Relaxed structures from a DFT study of these cases:
- H2 adsorbed on a full inhibitor layer of acetylacetone (enol) (bound by Hacac + OH* → C5H7O2* + H2O; 2.0 per nm²) on amorphous TiO2 with 4.1 OH per nm²
- the reaction C5H7O2* + H2 → Hacac + H* at a full inhibitor layer of acetylacetone (enol) (bound by Hacac + OH* → C5H7O2* + H2O; 2.0 per nm²) on amorphous TiO2 with 4.1 OH per nm²

They can include metastable forms and reference structures, such as a clean host or a free molecule. Learned potentials proposed many of the starting structures, and made any amorphous part.

A slab (C15H26O78Ti36), relaxed in r2SCAN+rVV10 with the first 47 atoms held:
155
Lattice="13 0 0 -6.5 11.2583 0 0 0 30" pbc="T T F"
O 7.145 3.862 6
O -3.152 5.491 6.403
O 4.19 3.112 6.476
O 3.922 0.177 6.751
Ti 8.773 4.061 6.781
O -2.293 8.465 6.923
O 9.6 2.466 7.042
Ti 5.65 3.967 7.07
Ti -2.344 6.75 7.475
Ti 3.905 1.723 7.724
O 5.365 5.664 7.66
Ti -2.189 10.043 7.885
O -0.652 6.258 7.987
Ti 9.406 1.253 8.396
O 8.118 4.448 8.43
O 4.618 8.38 8.356
O 4.009 11.092 8.418
O 5.609 2.754 8.466
O 7.615 0.843 8.588
O 2.293 1.978 8.579
O -0.467 9.516 8.633
O -3.709 9.711 8.83
Ti 5.281 6.845 9.042
O 4.681 0.531 9.054
O -3.212 6.684 9.059
O 7.301 7.459 9.077
O 1.489 4.777 9.332
O 6.505 10.214 9.357
Ti 4.756 9.804 9.48
Ti 6.247 1.338 9.596
Ti 8.244 5.801 9.605
Ti 0.101 5.889 9.558
Ti -5.105 9.102 9.731
O 9.809 2.031 9.945
O 3.756 6.204 9.909
Ti 1.299 1.832 10.098
Ti 0.307 9.35 10.187
O 2.165 9.78 10.227
O -0.526 1.768 10.281
O 6.402 5.481 10.282
O 0.693 7.411 10.531
Ti 2.87 4.807 10.566
O -1.097 5.112 10.661
O 4.293 3.589 10.766
O 5.373 8.192 10.752
O -0.17 11.157 10.923
O 1.778 0.325 10.963
O 6.792 2.551 11.123
Ti 10.98 1.432 11.203
O 8.888 5.036 11.157
O 1.804 3.087 11.337
O -1.383 9 11.26
O 4.392 10.738 11.261
Ti 5.812 4.237 11.424
O -4.412 8.839 11.459
Ti -2.456 4.974 11.824
Ti 2.688 10.111 11.962
O 10.696 3.081 12.143
O 1.93 5.516 12.097
O 8.838 0.745 12.183
O 4.64 5.57 12.267
Ti 1.509 7.301 12.294
O 3.114 8.123 12.287
Ti -2.824 8.628 12.312
Ti 5.089 7.493 12.363
O 0.941 9.346 12.418
O -2.466 6.801 12.478
Ti 2.145 0.071 12.746
Ti 7.538 1.845 12.724
Ti -0.708 10.418 12.663
O -2.667 10.635 12.772
O 6.815 6.978 12.934
O 11.848 1.198 13.146
Ti 1.848 3.395 13.203
O 5.533 9.036 13.337
O 6.226 3.928 13.354
O 6.419 0.671 13.551
O 2.184 1.652 13.57
O -5.586 10.419 13.742
O -2.17 4.814 13.767
Ti -1.483 3.038 13.877
O 0.523 6.875 13.911
O -1.118 9.071 13.932
Ti 5.346 10.795 13.936
O 0.246 3.653 13.978
H 0.313 5.934 14.028
O -3.776 8.225 14.035
Ti 7.312 8.377 13.964
O 3.479 10.361 13.954
Ti 4.688 5.038 14.081
O 8.359 2.729 14.153
O 3.182 4.068 14.229
Ti -2.936 6.501 14.369
O 4.377 6.822 14.372
O 8.543 5.654 14.929
H 7.524 0.386 15.014
Ti 7.384 4.316 14.977
O 1.454 8.933 15.241
Ti -0.324 8.19 15.321
O 10.75 2.572 15.428
H 5.029 1.901 15.505
O 5.84 5.119 15.589
O -1.72 6.955 15.563
O 6.698 7.981 15.589
O 8.264 0.424 15.656
Ti 2.815 9.882 15.676
O 5.376 11.057 15.746
Ti 9.045 2.144 15.963
H 5.156 2.355 16.083
Ti 5.066 7.202 16.092
O 4.131 8.704 16.294
H 5.623 10.288 16.284
O 7.92 3.414 16.518
H 2.539 3.332 16.647
O -0.857 9.606 16.567
O 3.481 5.982 16.699
H 1.421 4.621 17.072
O 0.364 7.252 17.051
C 2.301 4.077 17.415
C 3.465 5.014 17.515
O 9.724 1.588 17.667
H -0.77 2.466 17.65
O 2.593 10.247 17.667
C -0.752 9.771 17.835
H 4.41 0.166 17.897
O 5.739 6.706 17.894
H 6.116 0.582 17.96
C 0.223 7.56 18.265
C -1.131 11.13 18.326
C 10.713 1.228 18.396
H 2.103 3.558 18.353
C 4.488 4.786 18.453
C -1.231 2.257 18.621
C 5.575 5.642 18.592
C 3.414 10.169 18.629
H 3.501 8.058 18.729
C -0.303 8.788 18.705
H -1.687 3.189 18.962
H 7.528 4.997 19.011
C 4.29 11.219 18.963
H 4.421 3.922 19.1
H 0.116 5.615 19.105
H 1.725 6.318 19.127
H -0.47 1.926 19.325
C 0.667 6.542 19.275
C 3.423 8.9 19.419
H -1.169 11.18 19.413
C 6.661 5.351 19.577
H 5.067 11.031 19.69
H -0.316 8.996 19.766
H 2.461 8.815 19.93
H 6.956 6.266 20.089
H 4.227 8.863 20.151
H 6.375 4.586 20.296
H 0.507 6.877 20.298

A slab (C15H26O78Ti36), relaxed in r2SCAN+rVV10 with the first 47 atoms held:
155
Lattice="13 0 0 -6.5 11.2583 0 0 0 30" pbc="T T F"
O 7.145 3.862 6
O -3.152 5.491 6.403
O 4.19 3.112 6.476
O 3.922 0.177 6.751
Ti 8.773 4.061 6.781
O -2.293 8.465 6.923
O 9.6 2.466 7.042
Ti 5.65 3.967 7.07
Ti -2.344 6.75 7.475
Ti 3.905 1.723 7.724
O 5.365 5.664 7.66
Ti -2.189 10.043 7.885
O -0.652 6.258 7.987
Ti 9.406 1.253 8.396
O 8.118 4.448 8.43
O 4.618 8.38 8.356
O 4.009 11.092 8.418
O 5.609 2.754 8.466
O 7.615 0.843 8.588
O 2.293 1.978 8.579
O -0.467 9.516 8.633
O -3.709 9.711 8.83
Ti 5.281 6.845 9.042
O 4.681 0.531 9.054
O -3.212 6.684 9.059
O 7.301 7.459 9.077
O 1.489 4.777 9.332
O 6.505 10.214 9.357
Ti 4.756 9.804 9.48
Ti 6.247 1.338 9.596
Ti 8.244 5.801 9.605
Ti 0.101 5.889 9.558
Ti -5.105 9.102 9.731
O 9.809 2.031 9.945
O 3.756 6.204 9.909
Ti 1.299 1.832 10.098
Ti 0.307 9.35 10.187
O 2.165 9.78 10.227
O -0.526 1.768 10.281
O 6.402 5.481 10.282
O 0.693 7.411 10.531
Ti 2.87 4.807 10.566
O -1.097 5.112 10.661
O 4.293 3.589 10.766
O 5.373 8.192 10.752
O -0.17 11.157 10.923
O 1.778 0.325 10.963
O 6.79 2.551 11.124
Ti 10.98 1.431 11.203
O 8.887 5.036 11.158
O 1.805 3.087 11.336
O -1.381 8.996 11.258
O 4.393 10.737 11.261
Ti 5.811 4.238 11.426
O -4.41 8.834 11.456
Ti -2.458 4.974 11.824
Ti 2.689 10.108 11.963
O 10.694 3.081 12.142
O 1.929 5.515 12.099
O 8.838 0.743 12.181
O 4.637 5.568 12.269
Ti 1.504 7.299 12.295
O 3.111 8.12 12.289
Ti -2.823 8.627 12.31
Ti 5.084 7.49 12.361
O 0.938 9.346 12.417
O -2.468 6.799 12.479
Ti 2.146 0.073 12.744
Ti 7.537 1.84 12.721
Ti -0.709 10.42 12.662
O -2.666 10.636 12.764
O 6.812 6.974 12.931
O 11.848 1.201 13.142
Ti 1.845 3.397 13.203
O 5.525 9.027 13.344
O 6.224 3.928 13.358
O 6.42 0.668 13.555
O 2.167 1.653 13.569
O -5.595 10.413 13.718
O -2.175 4.813 13.768
Ti -1.486 3.038 13.875
O 0.503 6.864 13.901
O -1.124 9.073 13.932
Ti 5.352 10.795 13.929
O 0.242 3.659 13.976
H 0.277 5.925 14.006
O -3.779 8.224 14.032
Ti 7.308 8.373 13.958
O 3.479 10.363 13.951
O 8.358 2.726 14.148
Ti 4.687 5.033 14.087
O 3.183 4.06 14.234
Ti -2.944 6.5 14.369
O 4.377 6.818 14.376
O 8.538 5.65 14.936
H 7.516 0.377 14.999
Ti 7.381 4.31 14.98
O 1.465 8.898 15.216
Ti -0.325 8.185 15.315
O 10.747 2.569 15.424
O 8.254 0.41 15.644
O 5.832 5.1 15.598
O -1.729 6.962 15.564
O 6.703 7.972 15.587
Ti 2.804 9.871 15.662
O 5.405 11.066 15.734
H -3.236 10.592 15.847
H -3.801 11.074 15.911
Ti 9.042 2.129 15.953
Ti 5.066 7.211 16.092
O 4.144 8.723 16.286
H 5.61 10.287 16.276
O 7.914 3.393 16.514
O -0.816 9.642 16.539
H 2.506 3.38 16.665
O 3.471 6.006 16.701
H 1.392 4.671 17.09
O 0.335 7.271 17.063
C 2.269 4.123 17.434
C 3.436 5.056 17.537
O 9.724 1.551 17.649
H -0.749 2.373 17.59
O 2.559 10.218 17.655
H 4.584 0.323 17.805
C -0.705 9.829 17.803
H 6.317 0.604 17.906
O 5.728 6.727 17.899
C 0.175 7.59 18.273
C -0.995 11.22 18.263
C 10.719 1.175 18.364
H 2.066 3.604 18.37
C 4.443 4.841 18.495
C -1.201 2.184 18.569
C 5.539 5.686 18.625
C 3.385 10.131 18.613
H 3.426 8.018 18.716
C -0.319 8.837 18.694
H -1.632 3.127 18.907
C 4.281 11.167 18.934
H 7.483 5.04 19.093
H 0 5.652 19.114
H 4.358 3.994 19.161
H 1.625 6.314 19.177
H 5.447 0.034 19.347
H -0.438 1.841 19.265
C 0.569 6.565 19.297
C 3.381 8.863 19.405
C 6.607 5.409 19.634
H 5.065 10.967 19.651
H -0.337 9.058 19.751
H 2.427 8.801 19.936
H 6.898 6.335 20.132
H 4.199 8.811 20.121
H 0.391 6.907 20.315
H 6.304 4.662 20.365

A slab (C15H24O78Ti36), relaxed in r2SCAN+rVV10 with the first 47 atoms held:
153
Lattice="13 0 0 -6.5 11.2583 0 0 0 30" pbc="T T F"
O 7.145 3.862 6
O -3.152 5.491 6.403
O 4.19 3.112 6.476
O 3.922 0.177 6.751
Ti 8.773 4.061 6.781
O -2.293 8.465 6.923
O 9.6 2.466 7.042
Ti 5.65 3.967 7.07
Ti -2.344 6.75 7.475
Ti 3.905 1.723 7.724
O 5.365 5.664 7.66
Ti -2.189 10.043 7.885
O -0.652 6.258 7.987
Ti 9.406 1.253 8.396
O 8.118 4.448 8.43
O 4.618 8.38 8.356
O 4.009 11.092 8.418
O 5.609 2.754 8.466
O 7.615 0.843 8.588
O 2.293 1.978 8.579
O -0.467 9.516 8.633
O -3.709 9.711 8.83
Ti 5.281 6.845 9.042
O 4.681 0.531 9.054
O -3.212 6.684 9.059
O 7.301 7.459 9.077
O 1.489 4.777 9.332
O 6.505 10.214 9.357
Ti 4.756 9.804 9.48
Ti 6.247 1.338 9.596
Ti 8.244 5.801 9.605
Ti 0.101 5.889 9.558
Ti -5.105 9.102 9.731
O 9.809 2.031 9.945
O 3.756 6.204 9.909
Ti 1.299 1.832 10.098
Ti 0.307 9.35 10.187
O 2.165 9.78 10.227
O -0.526 1.768 10.281
O 6.402 5.481 10.282
O 0.693 7.411 10.531
Ti 2.87 4.807 10.566
O -1.097 5.112 10.661
O 4.293 3.589 10.766
O 5.373 8.192 10.752
O -0.17 11.157 10.923
O 1.778 0.325 10.963
O 6.791 2.552 11.124
Ti 10.98 1.431 11.203
O 8.887 5.033 11.157
O 1.806 3.087 11.337
O -1.386 8.999 11.252
O 4.392 10.737 11.261
Ti 5.811 4.238 11.425
O -4.409 8.843 11.459
Ti -2.458 4.972 11.823
Ti 2.689 10.109 11.962
O 10.695 3.08 12.143
O 1.93 5.515 12.098
O 8.839 0.744 12.181
O 4.638 5.569 12.269
Ti 1.506 7.298 12.294
O 3.111 8.121 12.289
Ti -2.82 8.627 12.312
Ti 5.086 7.491 12.362
O 0.938 9.347 12.415
O -2.473 6.799 12.477
Ti 2.144 0.068 12.744
Ti 7.537 1.841 12.722
Ti -0.709 10.422 12.659
O -2.666 10.639 12.769
O 6.813 6.976 12.933
O 11.849 1.198 13.145
Ti 1.846 3.393 13.203
O 5.529 9.033 13.34
O 6.223 3.928 13.358
O 6.421 0.668 13.554
O 2.171 1.649 13.569
O -5.588 10.415 13.738
O -2.175 4.813 13.767
Ti -1.486 3.038 13.875
O 0.509 6.863 13.902
O -1.129 9.057 13.913
Ti 5.35 10.795 13.935
O 0.242 3.656 13.976
H 0.288 5.923 14.011
O -3.781 8.222 14.036
Ti 7.309 8.374 13.963
O 3.478 10.362 13.951
O 8.358 2.729 14.149
Ti 4.685 5.035 14.086
O 3.184 4.059 14.233
Ti -2.945 6.499 14.368
O 4.376 6.821 14.373
O 8.538 5.649 14.937
H 7.516 0.381 14.995
Ti 7.378 4.311 14.981
O 1.453 8.911 15.213
Ti -0.332 8.185 15.306
O 10.746 2.57 15.426
O 8.254 0.414 15.641
O 5.829 5.102 15.598
O -1.726 6.955 15.562
O 6.697 7.973 15.59
Ti 2.799 9.874 15.662
O 5.389 11.066 15.742
Ti 9.04 2.132 15.954
Ti 5.059 7.212 16.091
O 4.134 8.721 16.287
H 5.6 10.289 16.283
O 7.911 3.394 16.515
O -0.852 9.637 16.521
H 2.478 3.383 16.669
O 3.46 6.006 16.69
H 1.37 4.688 17.072
O 0.336 7.285 17.061
C 2.24 4.136 17.428
C 3.414 5.062 17.531
H -0.761 2.383 17.614
O 9.718 1.552 17.652
O 2.547 10.218 17.655
H 4.435 0.255 17.772
C -0.778 9.818 17.787
H 6.151 0.616 17.907
O 5.71 6.726 17.903
C -1.136 11.194 18.247
C 0.151 7.6 18.268
C 10.707 1.175 18.374
H 2.027 3.628 18.368
C 4.413 4.848 18.499
C -1.215 2.184 18.59
C 5.511 5.689 18.632
C 3.369 10.131 18.616
H 3.419 8.019 18.721
C -0.379 8.835 18.683
H -1.651 3.124 18.936
C 4.264 11.166 18.943
H 7.461 5.075 19.125
H -0.016 5.663 19.114
H 4.319 4.005 19.169
H 1.605 6.333 19.181
H 5.281 0.002 19.33
H -0.454 1.837 19.285
C 0.548 6.58 19.297
C 3.358 8.864 19.409
C 6.567 5.417 19.655
H -0.423 9.051 19.741
H 5.044 10.965 19.664
H 2.396 8.797 19.924
H 4.164 8.815 20.139
H 6.83 6.341 20.173
H 0.362 6.922 20.313
H 6.265 4.655 20.37

A slab (C10H18O76Ti36), relaxed in r2SCAN+rVV10 with the first 47 atoms held:
140
Lattice="13 0 0 -6.5 11.2583 0 0 0 30" pbc="T T F"
O 7.145 3.862 6
O -3.152 5.491 6.403
O 4.19 3.112 6.476
O 3.922 0.177 6.751
Ti 8.773 4.061 6.781
O -2.293 8.465 6.923
O 9.6 2.466 7.042
Ti 5.65 3.967 7.07
Ti -2.344 6.75 7.475
Ti 3.905 1.723 7.724
O 5.365 5.664 7.66
Ti -2.189 10.043 7.885
O -0.652 6.258 7.987
Ti 9.406 1.253 8.396
O 8.118 4.448 8.43
O 4.618 8.38 8.356
O 4.009 11.092 8.418
O 5.609 2.754 8.466
O 7.615 0.843 8.588
O 2.293 1.978 8.579
O -0.467 9.516 8.633
O -3.709 9.711 8.83
Ti 5.281 6.845 9.042
O 4.681 0.531 9.054
O -3.212 6.684 9.059
O 7.301 7.459 9.077
O 1.489 4.777 9.332
O 6.505 10.214 9.357
Ti 4.756 9.804 9.48
Ti 6.247 1.338 9.596
Ti 8.244 5.801 9.605
Ti 0.101 5.889 9.558
Ti -5.105 9.102 9.731
O 9.809 2.031 9.945
O 3.756 6.204 9.909
Ti 1.299 1.832 10.098
Ti 0.307 9.35 10.187
O 2.165 9.78 10.227
O -0.526 1.768 10.281
O 6.402 5.481 10.282
O 0.693 7.411 10.531
Ti 2.87 4.807 10.566
O -1.097 5.112 10.661
O 4.293 3.589 10.766
O 5.373 8.192 10.752
O -0.17 11.157 10.923
O 1.778 0.325 10.963
O 6.795 2.554 11.118
Ti 10.981 1.433 11.204
O 8.891 5.05 11.164
O 1.807 3.085 11.335
O -1.369 8.996 11.284
O 4.387 10.737 11.265
Ti 5.812 4.239 11.427
O -4.4 8.819 11.455
Ti -2.455 4.979 11.83
Ti 2.684 10.122 11.974
O 10.699 3.084 12.137
O 1.943 5.508 12.094
O 8.835 0.753 12.189
O 4.651 5.57 12.277
Ti 1.528 7.296 12.277
O 3.121 8.127 12.288
Ti -2.827 8.629 12.322
Ti 5.099 7.491 12.367
O 0.932 9.359 12.445
O -2.437 6.805 12.503
Ti -0.714 10.471 12.634
Ti 2.141 0.087 12.748
Ti 7.551 1.88 12.733
O -2.666 10.654 12.74
O 6.826 6.981 12.933
O 11.839 1.195 13.145
Ti 1.853 3.408 13.203
O 5.537 9.03 13.346
O 6.246 3.924 13.356
O 6.417 0.707 13.537
O 2.17 1.665 13.573
O -5.577 10.414 13.728
O -2.19 4.801 13.768
Ti -1.48 3.031 13.874
O 0.563 6.839 13.883
Ti 5.327 10.787 13.938
O 0.243 3.674 13.961
H 0.329 5.901 13.977
O -3.756 8.218 14.047
Ti 7.325 8.379 13.966
O -1.164 9.177 13.995
O 3.464 10.34 13.963
Ti 4.701 5.031 14.096
O 8.381 2.743 14.162
O 3.186 4.074 14.242
Ti -2.908 6.491 14.395
O 4.387 6.814 14.388
H 7.549 0.397 14.999
Ti 7.406 4.316 14.996
O 8.562 5.662 14.959
Ti -0.343 8.199 15.206
O 1.447 8.853 15.348
O 10.767 2.574 15.431
O 8.29 0.419 15.639
O 5.845 5.098 15.603
O -1.622 6.886 15.556
O 6.717 7.977 15.585
Ti 2.798 9.859 15.708
O 5.4 11.077 15.735
Ti 9.069 2.133 15.984
Ti 5.079 7.216 16.104
O 4.167 8.738 16.291
H 5.616 10.312 16.291
O 7.944 3.408 16.526
H 2.182 3.722 16.716
O 3.486 6.059 16.764
H -0.593 8.882 16.763
C 2.204 4.299 17.645
H 1.322 4.944 17.637
C 3.441 5.142 17.639
O 9.759 1.555 17.663
H -0.732 2.398 17.687
O 2.581 10.231 17.667
O 5.783 6.747 17.89
C 10.728 1.178 18.414
H 2.165 3.619 18.494
C 4.48 4.899 18.552
C 5.598 5.72 18.637
C -1.199 2.186 18.654
C 3.368 10.144 18.657
H 3.52 8.042 18.787
H -1.639 3.12 19.006
C 4.265 11.173 18.993
H 7.557 5.093 19.073
H 4.39 4.072 19.241
H -0.447 1.832 19.355
C 3.315 8.882 19.454
C 6.683 5.448 19.627
H 5.02 10.977 19.742
H 2.296 8.753 19.824
H 6.971 6.373 20.127
H 4.015 8.878 20.287
H 6.397 4.694 20.358
